Relaxed point defects in Al4Zn4Ag3LiMg4O16 (P1)

Each is one defect in a periodic cell, named by the atoms that it adds and removes. Nearby atoms may have rearranged, and its site needn't be the most stable one. Unless it was free, the lattice is the bulk crystal's, which may come from another functional.

One O vacancy (Ag12Al16Li4Mg16O63Zn16, charge +1, atomic moments summing to 0.6 μB), relaxed in r2SCAN:
127
Lattice="0.0087 10.9472 -0.0014 0.0545 5.4382 -10.4977 -13.2791 -0.0105 -0.0062" pbc="T T T"
Zn -10.786 7.178 -10.494
Ag -9.077 9.965 -10.456
Zn -10.787 12.653 -10.49
Mg -0.707 12.685 -10.497
Al -5.746 15.343 -10.494
Al -12.382 15.412 -10.481
Ag -9.075 15.445 -10.451
Ag -2.44 15.416 -10.486
Ag -2.444 9.968 -10.449
O -5.747 9.588 -8.781
O -12.395 9.862 -8.728
O -5.739 15.065 -8.748
O -12.388 15.346 -8.699
O -7.831 7.268 -8.605
O -3.707 7.277 -8.552
O -7.825 12.735 -8.605
O -3.706 12.731 -8.579
O -10.679 7.174 -8.501
O -0.849 7.177 -8.483
O -10.679 12.643 -8.5
O -0.852 12.647 -8.504
O -2.407 4.634 -8.129
O -9.16 4.663 -8.13
O -9.157 10.14 -8.14
O -2.403 10.143 -8.128
Al -2.328 6.369 -8.043
Li -12.369 6.263 -7.893
Al -9.197 6.418 -7.872
Ag -5.804 6.364 -7.886
Mg -10.797 9.055 -7.875
Zn -7.463 9.106 -7.911
Mg -4.072 9.097 -7.898
Zn -0.723 9.113 -7.881
Li -12.401 11.746 -7.911
Ag -5.785 11.846 -7.895
Al -9.195 11.892 -7.871
Al -2.33 11.896 -7.853
Mg -10.789 14.52 -7.866
Mg -4.08 14.514 -7.857
Zn -7.463 14.568 -7.903
Zn -0.679 14.516 -7.843
O -9.129 6.706 -6.134
O -9.129 12.191 -6.133
O -2.394 12.185 -6.117
O -7.115 3.544 -5.965
O -4.391 8.994 -5.97
O -7.138 9.059 -5.966
O -11.129 3.542 -5.929
O -4.315 3.656 -5.905
O -0.611 3.688 -5.852
O -0.522 9.037 -5.906
O -11.095 9.056 -5.929
O -12.391 6.16 -5.82
O -12.472 11.647 -5.81
O -5.745 11.638 -5.553
Ag -2.47 5.123 -5.497
O -5.837 6.163 -5.55
Mg -7.478 7.257 -5.269
Al -5.759 9.886 -5.258
Al -12.44 9.971 -5.252
Mg -7.44 12.69 -5.277
Zn -4.074 12.721 -5.254
Al -5.771 4.414 -5.247
Al -12.438 4.488 -5.239
Ag -9.117 4.469 -5.231
Zn -10.784 7.216 -5.234
Zn -4.189 7.191 -5.238
Mg -0.567 7.268 -5.158
Ag -9.111 9.983 -5.212
Ag -2.479 9.997 -5.175
Zn -10.825 12.65 -5.24
Mg -0.755 12.763 -5.228
O -5.782 4.165 -3.503
O -12.416 4.437 -3.464
O -5.764 9.616 -3.515
O -12.425 9.893 -3.474
O -7.849 1.808 -3.358
O -7.852 7.294 -3.35
O -3.71 7.318 -3.356
O -10.709 1.72 -3.253
O -3.734 1.823 -3.309
O -10.704 7.204 -3.25
O -0.884 1.74 -3.242
O -0.851 7.219 -3.233
O -2.422 4.728 -3.075
O -9.186 4.692 -2.915
O -9.179 10.163 -2.902
O -2.421 10.182 -2.868
Zn -7.496 3.651 -2.662
Mg -4.069 3.654 -2.688
Zn -0.772 3.657 -2.658
Zn -7.484 9.131 -2.653
Li -12.424 11.777 -2.658
Mg -10.826 3.603 -2.626
Li -12.401 6.292 -2.62
Al -9.221 6.442 -2.624
Ag -5.8 6.419 -2.632
Al -2.343 6.448 -2.641
Mg -10.823 9.084 -2.618
Mg -4.084 9.117 -2.631
Zn -0.745 9.129 -2.598
Al -9.215 11.915 -2.628
Ag -5.793 11.889 -2.638
Al -2.349 11.934 -2.594
O -9.158 1.255 -0.888
O -9.158 6.726 -0.886
O -2.427 6.712 -0.9
O -2.422 1.259 -0.84
O -11.1 3.586 -0.678
O -7.176 3.588 -0.72
O -4.42 3.61 -0.75
O -0.535 3.628 -0.677
O -11.095 9.066 -0.669
O -7.173 9.071 -0.708
O -4.43 9.061 -0.71
O -12.456 6.182 -0.558
O -0.522 9.079 -0.629
O -12.46 0.701 -0.546
O -5.814 0.713 -0.275
O -5.819 6.188 -0.302
Zn -4.147 1.774 -0.054
Mg -7.49 1.785 -0.026
Mg -0.734 1.806 -0.018
Al -5.804 4.436 -0.028
Al -12.444 4.505 -0.012
Zn -4.123 7.214 -0.025
Mg -7.487 7.259 -0.028

One Ag vacancy (Ag11Al16Li4Mg16O64Zn16, charge -1), relaxed in r2SCAN:
127
Lattice="0.0087 10.9472 -0.0014 0.0545 5.4382 -10.4977 -13.2791 -0.0105 -0.0062" pbc="T T T"
Zn -10.788 7.174 -10.479
Mg -7.411 7.213 -10.477
Zn -4.093 7.173 -10.478
Mg -0.711 7.225 -10.489
Al -12.389 9.94 -10.491
Zn -10.787 12.652 -10.494
Al -12.386 15.415 -10.496
Ag -2.456 15.461 -10.452
Ag -9.068 9.985 -10.439
Ag -2.46 9.98 -10.445
Ag -9.063 15.448 -10.444
O -5.747 9.643 -8.767
O -5.745 15.022 -8.802
O -12.39 9.885 -8.713
O -12.383 15.347 -8.718
O -7.874 7.3 -8.608
O -3.654 7.301 -8.605
O -7.835 12.764 -8.604
O -3.686 12.779 -8.596
O -10.709 7.17 -8.487
O -0.821 7.173 -8.502
O -10.682 12.659 -8.501
O -0.843 12.655 -8.515
O -9.166 4.676 -8.14
O -2.389 4.685 -8.144
O -9.161 10.158 -8.135
O -2.408 10.159 -8.135
Li -12.41 6.277 -7.902
Al -9.198 6.435 -7.876
Al -2.33 6.443 -7.874
Mg -4.08 9.048 -7.903
Mg -10.795 9.058 -7.869
Zn -7.447 9.069 -7.92
Zn -0.735 9.083 -7.879
Li -12.404 11.754 -7.908
Al -9.193 11.908 -7.871
Ag -5.759 11.897 -7.906
Al -2.331 11.912 -7.872
Mg -10.79 14.539 -7.863
Zn -7.422 14.632 -7.918
Mg -4.076 14.602 -7.906
Zn -0.723 14.561 -7.874
O -9.142 6.719 -6.133
O -2.388 6.727 -6.131
O -9.132 12.207 -6.134
O -2.39 12.204 -6.134
O -7.157 3.587 -5.964
O -4.413 3.585 -5.98
O -7.153 9.062 -5.97
O -4.409 9.059 -5.979
O -11.075 3.575 -5.914
O -0.498 3.591 -5.898
O -11.07 9.051 -5.919
O -0.496 9.07 -5.903
O -12.435 6.161 -5.799
O -12.43 11.637 -5.808
O -5.792 11.654 -5.553
O -5.788 6.178 -5.503
Al -5.781 4.442 -5.269
Mg -7.433 7.231 -5.322
Zn -4.127 7.187 -5.327
Al -5.779 9.901 -5.273
Mg -7.452 12.731 -5.279
Zn -4.1 12.697 -5.29
Al -12.422 4.485 -5.241
Ag -9.104 4.524 -5.204
Ag -2.48 4.535 -5.209
Zn -10.819 7.198 -5.24
Mg -0.734 7.248 -5.249
Al -12.418 9.96 -5.248
Ag -9.1 9.996 -5.209
Ag -2.482 9.995 -5.214
Zn -10.817 12.672 -5.234
Mg -0.73 12.718 -5.247
O -5.775 4.109 -3.522
O -12.417 4.416 -3.46
O -5.771 9.628 -3.528
O -12.414 9.894 -3.467
O -7.87 1.821 -3.363
O -3.722 1.817 -3.35
O -7.863 7.298 -3.387
O -3.717 7.3 -3.361
O -0.875 1.727 -3.261
O -0.87 7.198 -3.26
O -10.713 1.725 -3.239
O -10.713 7.196 -3.243
O -9.182 4.694 -2.881
O -2.428 4.696 -2.885
O -9.186 10.168 -2.89
O -2.415 10.17 -2.895
Li -12.433 6.293 -2.658
Ag -5.792 6.395 -2.68
Zn -7.479 9.121 -2.674
Mg -4.084 9.099 -2.669
Li -12.429 11.768 -2.654
Mg -10.821 3.606 -2.609
Zn -7.48 3.645 -2.647
Mg -4.089 3.612 -2.64
Zn -0.758 3.627 -2.616
Al -9.215 6.451 -2.632
Al -2.36 6.452 -2.627
Mg -10.821 9.079 -2.618
Zn -0.751 9.1 -2.622
Al -9.215 11.919 -2.616
Ag -5.791 11.888 -2.644
Al -2.349 11.921 -2.619
O -9.15 1.266 -0.878
O -2.427 1.27 -0.884
O -9.147 6.747 -0.892
O -2.424 6.742 -0.887
O -4.434 9.074 -0.751
O -11.093 3.592 -0.662
O -7.181 3.59 -0.704
O -4.44 3.589 -0.721
O -11.092 9.067 -0.671
O -7.179 9.074 -0.735
O -12.463 0.704 -0.561
O -0.525 3.612 -0.645
O -12.457 6.176 -0.561
O -0.522 9.083 -0.65
O -5.822 0.711 -0.331
O -5.82 6.194 -0.33
Al -5.806 4.444 -0.016
Zn -4.132 7.248 -0.035
Mg -7.474 7.277 -0.02
Mg -0.759 7.259 -0.003
Al -5.803 9.918 -0.016

One Zn vacancy (Ag12Al16Li4Mg16O64Zn15, charge -2), relaxed in r2SCAN:
127
Lattice="0.0087 10.9472 -0.0014 0.0545 5.4382 -10.4977 -13.2791 -0.0105 -0.0062" pbc="T T T"
Zn -10.796 7.207 -10.494
Mg -7.418 7.238 -10.493
Mg -0.676 7.232 -10.473
Al -5.742 9.872 -10.492
Zn -10.817 12.627 -10.477
Mg -7.428 12.692 -10.493
Ag -2.358 15.445 -10.468
Ag -9.101 9.956 -10.404
Ag -9.045 15.47 -10.426
Ag -2.191 9.871 -10.225
O -5.818 9.574 -8.755
O -12.2 10.026 -8.826
O -5.791 15.117 -8.757
O -12.386 15.31 -8.765
O -0.815 6.908 -8.598
O -3.728 7.239 -8.589
O -7.827 7.257 -8.577
O -7.808 12.726 -8.573
O -0.9 12.685 -8.576
O -3.767 12.884 -8.625
O -10.674 7.188 -8.504
O -10.645 12.676 -8.502
O -2.76 10.318 -8.191
O -9.165 4.68 -8.11
O -2.47 4.657 -8.134
O -9.163 10.134 -8.095
Li -12.456 6.288 -7.957
Al -9.213 6.436 -7.853
Ag -5.762 6.41 -7.863
Al -2.303 6.42 -7.9
Mg -4.119 9.039 -7.908
Mg -10.885 9.077 -7.866
Zn -7.493 9.101 -7.864
Li -12.491 11.655 -7.941
Ag -5.702 11.843 -7.899
Al -9.2 11.889 -7.859
Al -2.411 11.981 -7.928
Mg -10.811 14.535 -7.898
Zn -7.472 14.571 -7.889
Mg -4.112 14.615 -7.867
Zn -0.759 14.585 -7.939
O -2.418 12.304 -6.184
O -9.15 6.738 -6.115
O -2.407 6.701 -6.148
O -9.121 12.192 -6.122
O -0.489 3.595 -5.953
O -4.499 8.987 -5.988
O -11.065 3.581 -5.944
O -7.168 3.579 -5.935
O -4.445 3.59 -5.946
O -11.141 9.049 -5.912
O -7.21 9.068 -5.908
O -12.434 6.167 -5.824
O -12.424 11.643 -5.801
O -5.823 6.171 -5.512
Ag -2.552 10.016 -5.471
O -5.802 11.634 -5.536
Al -12.424 4.49 -5.286
Zn -4.081 7.186 -5.279
Mg -0.749 7.247 -5.264
O -0.592 9.123 -5.283
Zn -10.829 12.675 -5.259
Mg -7.454 12.712 -5.269
Zn -4.099 12.687 -5.28
Mg -0.735 12.717 -5.299
Al -5.8 4.425 -5.222
Ag -9.129 4.532 -5.212
Ag -2.459 4.516 -5.217
Zn -10.862 7.219 -5.232
Mg -7.477 7.249 -5.25
Al -5.803 9.885 -5.245
Ag -9.196 9.991 -5.19
Al -12.416 9.997 -5.137
O -5.772 4.15 -3.48
O -12.406 4.411 -3.512
O -5.75 9.62 -3.501
O -12.244 10.013 -3.357
O -10.659 1.746 -3.268
O -0.878 1.729 -3.315
O -7.827 1.818 -3.346
O -3.735 1.823 -3.341
O -7.836 7.288 -3.328
O -3.72 7.28 -3.337
O -0.862 7.116 -3.248
O -10.678 7.21 -3.242
O -9.161 4.701 -2.906
O -2.436 4.671 -2.906
O -9.116 10.174 -2.872
O -2.411 10.177 -2.932
Zn -0.707 9.11 -2.844
Mg -10.813 3.619 -2.667
Zn -0.749 3.622 -2.668
Li -12.44 6.293 -2.675
Mg -4.031 9.108 -2.66
Al -2.333 11.912 -2.651
Mg -4.074 3.618 -2.602
Zn -7.483 3.65 -2.634
Al -9.21 6.444 -2.604
Ag -5.763 6.424 -2.616
Al -2.349 6.416 -2.609
Mg -10.755 9.083 -2.561
Zn -7.444 9.12 -2.634
Li -12.391 11.802 -2.627
Al -9.191 11.927 -2.613
Ag -5.762 11.886 -2.627
O -9.134 1.267 -0.874
O -2.4 1.285 -0.916
O -9.146 6.725 -0.868
O -2.442 6.707 -0.88
O -0.483 9.074 -0.771
O -11.061 3.59 -0.746
O -7.183 3.604 -0.7
O -4.417 3.61 -0.689
O -0.459 3.595 -0.726
O -12.444 6.191 -0.665
O -7.164 9.058 -0.691
O -4.426 9.098 -0.74
O -12.422 0.709 -0.593
O -11.038 9.062 -0.628
O -5.818 0.726 -0.297
O -5.827 6.185 -0.282
Zn -4.114 7.244 -0.051
Mg -0.751 7.262 -0.069
Zn -4.081 1.769 -0.036
Al -12.398 4.522 -0.034
Al -5.791 9.924 -0.008
Al -12.439 9.971 -0.047

Al in place of one Zn atom (Ag12Al17Li4Mg16O64Zn15, charge +1), relaxed in r2SCAN:
128
Lattice="0.0087 10.9472 -0.0014 0.0545 5.4382 -10.4977 -13.2791 -0.0105 -0.0062" pbc="T T T"
Mg -0.713 7.233 -10.487
Al -12.406 9.926 -10.48
Ag -2.466 10 -10.474
Zn -10.783 12.656 -10.463
Al -12.342 15.431 -10.456
Ag -9.074 10.032 -10.45
Ag -9.022 15.358 -10.434
Ag -2.45 15.447 -10.447
O -5.741 9.61 -8.774
O -5.751 15.075 -8.77
O -10.611 7.217 -8.716
O -12.376 9.855 -8.711
O -12.371 15.362 -8.686
O -7.807 7.275 -8.631
O -3.698 7.276 -8.608
O -7.822 12.745 -8.596
O -3.7 12.748 -8.6
O -0.842 7.175 -8.51
O -10.671 12.654 -8.476
O -0.834 12.663 -8.53
O -9.17 4.684 -8.15
O -9.145 10.148 -8.152
O -2.387 10.154 -8.159
O -2.4 4.676 -8.138
Li -12.467 6.255 -7.875
Al -9.175 6.434 -7.92
Ag -5.748 6.389 -7.898
Al -2.334 6.428 -7.873
Mg -10.775 9.074 -7.863
Zn -7.436 9.111 -7.909
Mg -4.051 9.083 -7.909
Zn -0.731 9.084 -7.864
Li -12.406 11.754 -7.899
Al -9.183 11.899 -7.851
Ag -5.752 11.866 -7.881
Al -2.319 11.908 -7.888
Zn -7.45 14.575 -7.893
Mg -4.057 14.552 -7.902
Zn -0.725 14.553 -7.865
Mg -10.788 14.53 -7.833
O -9.171 6.764 -6.197
O -2.404 6.73 -6.138
O -9.123 12.18 -6.11
O -2.392 12.205 -6.15
O -4.429 3.58 -5.982
O -7.167 9.062 -5.964
O -4.419 9.053 -5.991
O -11.056 3.588 -5.884
O -7.183 3.58 -5.944
O -0.493 3.596 -5.895
O -11.066 9.047 -5.931
O -0.496 9.069 -5.899
O -12.434 6.166 -5.823
O -12.426 11.639 -5.803
O -5.816 6.175 -5.557
O -5.806 11.652 -5.532
Al -5.795 4.424 -5.265
Mg -7.482 7.249 -5.3
Zn -4.112 7.213 -5.288
Al -5.783 9.896 -5.268
Al -12.414 9.959 -5.251
Zn -4.099 12.686 -5.295
Mg -0.735 12.719 -5.256
Al -12.422 4.494 -5.236
Ag -2.486 4.527 -5.212
Ag -9.102 4.574 -5.196
Zn -10.833 7.203 -5.23
Mg -0.742 7.248 -5.249
Ag -9.108 9.985 -5.165
Ag -2.488 10.007 -5.215
Zn -10.819 12.673 -5.244
Mg -7.465 12.722 -5.225
O -5.792 4.147 -3.519
O -12.425 4.438 -3.453
O -5.776 9.616 -3.523
O -12.402 9.904 -3.468
O -3.723 1.828 -3.352
O -7.876 7.289 -3.379
O -0.868 1.724 -3.262
O -7.88 1.812 -3.283
O -0.868 7.212 -3.262
O -3.732 7.293 -3.348
O -10.734 1.733 -3.231
O -10.717 7.203 -3.246
O -9.21 4.694 -2.86
O -2.431 4.706 -2.892
O -2.421 10.171 -2.9
O -9.187 10.177 -2.833
Li -12.431 11.774 -2.77
Mg -4.093 3.632 -2.662
Zn -7.493 3.674 -2.655
Li -12.441 6.304 -2.663
Ag -5.804 6.424 -2.658
Zn -7.48 9.117 -2.671
Mg -4.082 9.099 -2.655
Ag -5.758 11.875 -2.658
Mg -10.846 3.614 -2.624
Zn -0.771 3.634 -2.635
Al -9.232 6.453 -2.618
Al -2.353 6.459 -2.627
Mg -10.827 9.076 -2.604
Zn -0.75 9.114 -2.633
Al -9.257 11.923 -2.592
Al -2.349 11.922 -2.63
O -2.409 1.259 -0.888
O -9.153 6.749 -0.881
O -2.397 6.767 -0.89
O -9.33 1.304 -0.814
O -7.207 3.591 -0.708
O -4.45 3.578 -0.743
O -0.523 3.602 -0.66
O -7.164 9.056 -0.728
O -4.429 9.067 -0.733
O -0.483 9.149 -0.653
O -11.124 3.448 -0.611
O -12.425 6.154 -0.562
O -11.071 9.077 -0.649
O -12.281 0.789 -0.425
O -5.847 0.709 -0.314
O -5.815 6.178 -0.318
Zn -4.133 1.743 -0.047
Al -10.845 1.793 -0.01
Mg -7.504 1.779 -0.05
Al -5.811 4.428 -0.023
Zn -4.118 7.221 -0.041
Mg -7.465 7.252 -0.016
Mg -0.727 7.292 -0.019
Al -5.797 9.906 -0.018
